Relaxed structures from a DFT study of Al(C2H5)(CH3) adsorbed on Al-terminated Al3Ti(110)

They can include metastable forms and reference structures, such as a clean host or a free molecule. Learned potentials proposed many of the starting structures, and made any amorphous part.

A slab (Al67C3H8Ti18), relaxed in rev-vdW-DF2 with the first 48 atoms held:
96
Lattice="10.842 0 0 -2.7105 12.9145 0 0 0 25" pbc="T T F"
Al 1.355 2.152 6
Al 4.066 2.152 6
Al 6.776 2.152 6
Al 9.487 2.152 6
Al -1.355 6.457 6
Al 1.355 6.457 6
Al 4.066 6.457 6
Al 6.776 6.457 6
Al -1.355 10.762 6
Al 1.355 10.762 6
Al 4.066 10.762 6
Al 6.776 10.762 6
Al 0 0 7.355
Ti 2.711 0 7.355
Al 5.421 0 7.355
Ti 8.132 0 7.355
Ti 0 4.305 7.355
Al 2.71 4.305 7.355
Ti 5.421 4.305 7.355
Al 8.132 4.305 7.355
Al 0 8.61 7.355
Ti 2.711 8.61 7.355
Al 5.421 8.61 7.355
Ti 8.131 8.61 7.355
Al 1.355 2.152 8.71
Al 4.066 2.152 8.71
Al 6.776 2.152 8.71
Al 9.487 2.152 8.71
Al -1.355 6.457 8.71
Al 1.355 6.457 8.71
Al 4.066 6.457 8.71
Al 6.776 6.457 8.71
Al -1.355 10.762 8.71
Al 1.355 10.762 8.71
Al 4.066 10.762 8.71
Al 6.776 10.762 8.71
Ti 0 0 10.066
Al 2.711 0 10.066
Ti 5.421 0 10.066
Al 8.132 0 10.066
Al 0 4.305 10.066
Ti 2.71 4.305 10.066
Al 5.421 4.305 10.066
Ti 8.132 4.305 10.066
Ti 0 8.61 10.066
Al 2.711 8.61 10.066
Ti 5.421 8.61 10.066
Al 8.131 8.61 10.066
Al 1.353 2.154 11.408
Al 4.068 2.154 11.407
Al 6.78 2.153 11.405
Al 9.483 2.153 11.406
Al -1.355 6.457 11.407
Al 1.355 6.457 11.409
Al 4.066 6.458 11.408
Al 6.776 6.457 11.408
Al -1.357 10.761 11.408
Al 1.357 10.761 11.408
Al 4.069 10.761 11.404
Al 6.772 10.762 11.405
Ti 2.71 0 12.782
Ti 8.131 0 12.78
Ti -0.001 4.302 12.788
Ti 5.422 4.303 12.788
Ti 2.71 8.612 12.787
Ti 8.129 8.612 12.788
Al 0.007 0.001 12.924
Al 5.413 0 12.923
Al 2.711 4.305 12.969
Al 8.131 4.293 12.972
Al -0.002 8.61 12.968
Al 5.42 8.621 12.971
Al 6.754 2.151 14.047
Al 9.51 2.152 14.048
Al 4.041 10.761 14.043
Al 6.797 10.765 14.048
Al 1.361 2.144 14.063
Al 4.06 2.143 14.062
Al 1.355 6.458 14.062
Al 4.069 6.46 14.06
Al 6.776 6.457 14.059
Al 9.482 6.456 14.059
Al -1.351 10.772 14.062
Al 1.349 10.771 14.063
Al 5.418 12.913 15.663
H 5.55 0.011 16.224
H 10.714 0.041 16.343
C 3.771 12.872 16.815
C 7.027 12.908 16.849
H 3.668 10.705 17.187
H 6.508 0.883 17.421
H 9.673 0.852 17.541
H 7.02 11.999 17.475
C 3.731 11.652 17.752
H 4.631 11.59 18.382
H 2.86 11.677 18.429

A slab (Al67C3H8Ti18), relaxed in rev-vdW-DF2 with the first 48 atoms held:
96
Lattice="10.842 0 0 -2.7105 12.9145 0 0 0 25" pbc="T T F"
Al 1.355 2.152 6
Al 4.066 2.152 6
Al 6.776 2.152 6
Al 9.487 2.152 6
Al -1.355 6.457 6
Al 1.355 6.457 6
Al 4.066 6.457 6
Al 6.776 6.457 6
Al -1.355 10.762 6
Al 1.355 10.762 6
Al 4.066 10.762 6
Al 6.776 10.762 6
Al 0 0 7.355
Ti 2.711 0 7.355
Al 5.421 0 7.355
Ti 8.132 0 7.355
Ti 0 4.305 7.355
Al 2.71 4.305 7.355
Ti 5.421 4.305 7.355
Al 8.132 4.305 7.355
Al 0 8.61 7.355
Ti 2.711 8.61 7.355
Al 5.421 8.61 7.355
Ti 8.131 8.61 7.355
Al 1.355 2.152 8.71
Al 4.066 2.152 8.71
Al 6.776 2.152 8.71
Al 9.487 2.152 8.71
Al -1.355 6.457 8.71
Al 1.355 6.457 8.71
Al 4.066 6.457 8.71
Al 6.776 6.457 8.71
Al -1.355 10.762 8.71
Al 1.355 10.762 8.71
Al 4.066 10.762 8.71
Al 6.776 10.762 8.71
Ti 0 0 10.066
Al 2.711 0 10.066
Ti 5.421 0 10.066
Al 8.132 0 10.066
Al 0 4.305 10.066
Ti 2.71 4.305 10.066
Al 5.421 4.305 10.066
Ti 8.132 4.305 10.066
Ti 0 8.61 10.066
Al 2.711 8.61 10.066
Ti 5.421 8.61 10.066
Al 8.131 8.61 10.066
Al 1.357 2.152 11.407
Al 4.066 2.155 11.38
Al 9.489 2.152 11.366
Al 1.348 6.462 11.407
Al 4.065 6.463 11.391
Al 6.77 6.458 11.412
Al 9.477 6.455 11.409
Al -1.35 10.758 11.409
Al 1.356 10.768 11.402
Al 4.071 10.763 11.404
Al 6.78 10.762 11.407
Al 6.771 2.145 11.49
Ti -0.006 4.307 12.782
Ti 5.395 4.302 12.786
Ti 2.702 8.628 12.78
Ti 8.129 8.607 12.791
Ti 0.001 12.909 12.771
Ti 5.445 12.909 12.754
Al 2.677 4.322 12.918
Al 5.443 0.031 12.952
Al 8.124 4.253 12.965
Al -0.007 8.614 12.966
Al 5.422 8.629 12.964
Al -2.698 12.891 12.954
Al 4.002 2.097 13.991
Al 9.524 2.137 13.989
Al 6.783 6.466 14.049
Al 4.004 6.554 14.01
Al 1.345 2.155 14.06
Al 9.476 6.448 14.06
Al 1.327 6.461 14.065
Al -1.355 10.762 14.066
Al 1.358 10.77 14.053
Al 4.075 10.79 14.059
Al 6.772 10.77 14.064
Al 6.801 2.083 14.347
Al 5.023 4.325 15.33
C 6.868 1.801 16.363
H 7.225 0.758 16.45
H 5.858 1.806 16.808
H 8.837 2.686 16.751
C 7.803 2.739 17.135
H 7.499 3.797 17.053
C 4.557 4.488 17.237
H 3.471 4.651 17.332
H 5.064 5.351 17.695
H 4.819 3.59 17.815
H 7.846 2.496 18.21

A slab (Al67C3H8Ti18), relaxed in rev-vdW-DF2 with the first 48 atoms held:
96
Lattice="10.842 0 0 -2.7105 12.9145 0 0 0 25" pbc="T T F"
Al 1.355 2.152 6
Al 4.066 2.152 6
Al 6.776 2.152 6
Al 9.487 2.152 6
Al -1.355 6.457 6
Al 1.355 6.457 6
Al 4.066 6.457 6
Al 6.776 6.457 6
Al -1.355 10.762 6
Al 1.355 10.762 6
Al 4.066 10.762 6
Al 6.776 10.762 6
Al 0 0 7.355
Ti 2.711 0 7.355
Al 5.421 0 7.355
Ti 8.132 0 7.355
Ti 0 4.305 7.355
Al 2.71 4.305 7.355
Ti 5.421 4.305 7.355
Al 8.132 4.305 7.355
Al 0 8.61 7.355
Ti 2.711 8.61 7.355
Al 5.421 8.61 7.355
Ti 8.131 8.61 7.355
Al 1.355 2.152 8.71
Al 4.066 2.152 8.71
Al 6.776 2.152 8.71
Al 9.487 2.152 8.71
Al -1.355 6.457 8.71
Al 1.355 6.457 8.71
Al 4.066 6.457 8.71
Al 6.776 6.457 8.71
Al -1.355 10.762 8.71
Al 1.355 10.762 8.71
Al 4.066 10.762 8.71
Al 6.776 10.762 8.71
Ti 0 0 10.066
Al 2.711 0 10.066
Ti 5.421 0 10.066
Al 8.132 0 10.066
Al 0 4.305 10.066
Ti 2.71 4.305 10.066
Al 5.421 4.305 10.066
Ti 8.132 4.305 10.066
Ti 0 8.61 10.066
Al 2.711 8.61 10.066
Ti 5.421 8.61 10.066
Al 8.131 8.61 10.066
Al 4.068 2.152 11.366
Al 6.778 2.152 11.407
Al 9.487 2.155 11.379
Al -1.356 6.463 11.39
Al 1.349 6.458 11.412
Al 4.056 6.455 11.409
Al 6.769 6.462 11.407
Al -1.35 10.763 11.404
Al 1.359 10.762 11.407
Al 4.071 10.758 11.408
Al 6.778 10.768 11.402
Al 1.35 2.145 11.49
Ti -0.026 4.302 12.785
Ti 5.415 4.307 12.782
Ti 2.708 8.607 12.791
Ti 8.123 8.629 12.78
Ti 0.025 12.909 12.754
Ti 5.422 12.909 12.77
Al 8.098 4.322 12.918
Al 0.022 0.032 12.953
Al 2.703 4.253 12.964
Al 0.001 8.63 12.964
Al 5.414 8.614 12.965
Al 2.723 12.891 12.954
Al 4.103 2.137 13.989
Al 9.423 2.096 13.991
Al 1.362 6.465 14.049
Al 9.424 6.556 14.009
Al 6.766 2.155 14.06
Al 4.055 6.449 14.06
Al 6.748 6.462 14.065
Al -1.346 10.79 14.059
Al 1.351 10.771 14.064
Al 4.066 10.762 14.066
Al 6.779 10.77 14.053
Al 1.381 2.086 14.348
Al -0.41 4.326 15.329
C 1.451 1.818 16.366
H 1.821 0.781 16.462
H 3.408 2.73 16.75
H 0.44 1.813 16.809
H 2.057 3.828 17.038
C 2.372 2.775 17.13
C -0.888 4.487 17.233
H 8.864 4.621 17.323
H -0.405 5.366 17.688
H -0.603 3.599 17.816
H 2.416 2.542 18.208

A slab (Al67C3H8Ti18), relaxed in rev-vdW-DF2 with the first 48 atoms held:
96
Lattice="10.842 0 0 -2.7105 12.9145 0 0 0 25" pbc="T T F"
Al 1.355 2.152 6
Al 4.066 2.152 6
Al 6.776 2.152 6
Al 9.487 2.152 6
Al -1.355 6.457 6
Al 1.355 6.457 6
Al 4.066 6.457 6
Al 6.776 6.457 6
Al -1.355 10.762 6
Al 1.355 10.762 6
Al 4.066 10.762 6
Al 6.776 10.762 6
Al 0 0 7.355
Ti 2.711 0 7.355
Al 5.421 0 7.355
Ti 8.132 0 7.355
Ti 0 4.305 7.355
Al 2.71 4.305 7.355
Ti 5.421 4.305 7.355
Al 8.132 4.305 7.355
Al 0 8.61 7.355
Ti 2.711 8.61 7.355
Al 5.421 8.61 7.355
Ti 8.131 8.61 7.355
Al 1.355 2.152 8.71
Al 4.066 2.152 8.71
Al 6.776 2.152 8.71
Al 9.487 2.152 8.71
Al -1.355 6.457 8.71
Al 1.355 6.457 8.71
Al 4.066 6.457 8.71
Al 6.776 6.457 8.71
Al -1.355 10.762 8.71
Al 1.355 10.762 8.71
Al 4.066 10.762 8.71
Al 6.776 10.762 8.71
Ti 0 0 10.066
Al 2.711 0 10.066
Ti 5.421 0 10.066
Al 8.132 0 10.066
Al 0 4.305 10.066
Ti 2.71 4.305 10.066
Al 5.421 4.305 10.066
Ti 8.132 4.305 10.066
Ti 0 8.61 10.066
Al 2.711 8.61 10.066
Ti 5.421 8.61 10.066
Al 8.131 8.61 10.066
Al 1.355 2.156 11.38
Al 4.064 2.151 11.405
Al 6.772 2.151 11.37
Al -1.349 6.457 11.408
Al 1.356 6.463 11.392
Al 4.072 6.462 11.407
Al 6.785 6.455 11.408
Al -1.359 10.768 11.405
Al 1.349 10.759 11.405
Al 4.063 10.761 11.407
Al 6.771 10.763 11.405
Al 9.492 2.144 11.486
Ti 2.705 0 12.777
Ti 0.022 4.303 12.785
Ti 5.428 4.305 12.782
Ti 2.715 8.617 12.781
Ti 8.133 8.616 12.791
Ti 5.394 12.909 12.754
Al 2.745 4.322 12.909
Al 10.821 0.036 12.956
Al 8.137 4.248 12.969
Al -0.001 8.619 12.959
Al 5.425 8.622 12.972
Al 2.693 12.894 12.952
Al 1.406 2.128 13.997
Al 6.734 2.134 13.997
Al 1.41 6.526 14.011
Al 9.465 6.483 14.043
Al 4.069 2.159 14.056
Al 4.089 6.461 14.065
Al 6.779 6.452 14.059
Al -1.362 10.768 14.058
Al 1.348 10.766 14.063
Al 4.065 10.773 14.062
Al 6.767 10.789 14.06
Al 9.442 2.046 14.355
Al 0.184 4.327 15.348
C 9.436 1.795 16.367
H 8.974 0.805 16.518
H 10.422 1.777 16.857
H 8.806 2.534 16.889
C 0.432 4.574 17.299
H 1.975 6.14 17.271
H 0.322 6.77 17.355
H 1.099 3.773 17.665
C 0.978 5.953 17.7
H -0.544 4.39 17.781
H 1.071 6.052 18.794

A slab (Al67C3H8Ti18), relaxed in rev-vdW-DF2 with the first 48 atoms held:
96
Lattice="10.842 0 0 -2.7105 12.9145 0 0 0 25" pbc="T T F"
Al 1.355 2.152 6
Al 4.066 2.152 6
Al 6.776 2.152 6
Al 9.487 2.152 6
Al -1.355 6.457 6
Al 1.355 6.457 6
Al 4.066 6.457 6
Al 6.776 6.457 6
Al -1.355 10.762 6
Al 1.355 10.762 6
Al 4.066 10.762 6
Al 6.776 10.762 6
Al 0 0 7.355
Ti 2.711 0 7.355
Al 5.421 0 7.355
Ti 8.132 0 7.355
Ti 0 4.305 7.355
Al 2.71 4.305 7.355
Ti 5.421 4.305 7.355
Al 8.132 4.305 7.355
Al 0 8.61 7.355
Ti 2.711 8.61 7.355
Al 5.421 8.61 7.355
Ti 8.131 8.61 7.355
Al 1.355 2.152 8.71
Al 4.066 2.152 8.71
Al 6.776 2.152 8.71
Al 9.487 2.152 8.71
Al -1.355 6.457 8.71
Al 1.355 6.457 8.71
Al 4.066 6.457 8.71
Al 6.776 6.457 8.71
Al -1.355 10.762 8.71
Al 1.355 10.762 8.71
Al 4.066 10.762 8.71
Al 6.776 10.762 8.71
Ti 0 0 10.066
Al 2.711 0 10.066
Ti 5.421 0 10.066
Al 8.132 0 10.066
Al 0 4.305 10.066
Ti 2.71 4.305 10.066
Al 5.421 4.305 10.066
Ti 8.132 4.305 10.066
Ti 0 8.61 10.066
Al 2.711 8.61 10.066
Ti 5.421 8.61 10.066
Al 8.131 8.61 10.066
Al 1.355 2.153 11.408
Al 4.066 2.152 11.408
Al 6.776 2.152 11.407
Al 9.487 2.152 11.409
Al -1.353 6.456 11.408
Al 1.358 6.456 11.404
Al 4.062 6.457 11.405
Al 6.774 6.456 11.407
Al -1.353 10.763 11.408
Al 1.359 10.763 11.405
Al 4.062 10.763 11.406
Al 6.774 10.763 11.408
Ti 0 4.307 12.787
Ti 5.419 4.307 12.788
Ti 2.71 8.609 12.78
Ti 8.131 8.61 12.782
Ti 0.001 12.913 12.788
Ti 5.42 12.912 12.788
Al -0.008 8.609 12.924
Al 5.428 8.611 12.924
Al 0.001 0 12.969
Al 2.71 4.316 12.971
Al 8.13 4.305 12.968
Al 2.71 12.902 12.972
Al 1.33 6.456 14.042
Al 4.086 6.46 14.049
Al 1.334 10.76 14.048
Al 4.089 10.762 14.048
Al 1.358 2.155 14.06
Al 4.065 2.152 14.06
Al 6.772 2.151 14.059
Al 9.486 2.153 14.062
Al 6.781 6.467 14.062
Al 9.48 6.466 14.063
Al -1.361 10.752 14.063
Al 6.782 10.754 14.063
Al 2.71 8.607 15.664
H 0.133 8.613 16.228
H 5.296 8.651 16.341
C 1.065 8.554 16.817
C 4.32 8.611 16.848
H 0.963 6.384 17.173
H 1.092 9.475 17.432
H 4.312 7.71 17.485
H 4.259 9.478 17.531
C 1.026 7.327 17.745
H 0.157 7.346 18.423
H 1.927 7.26 18.374
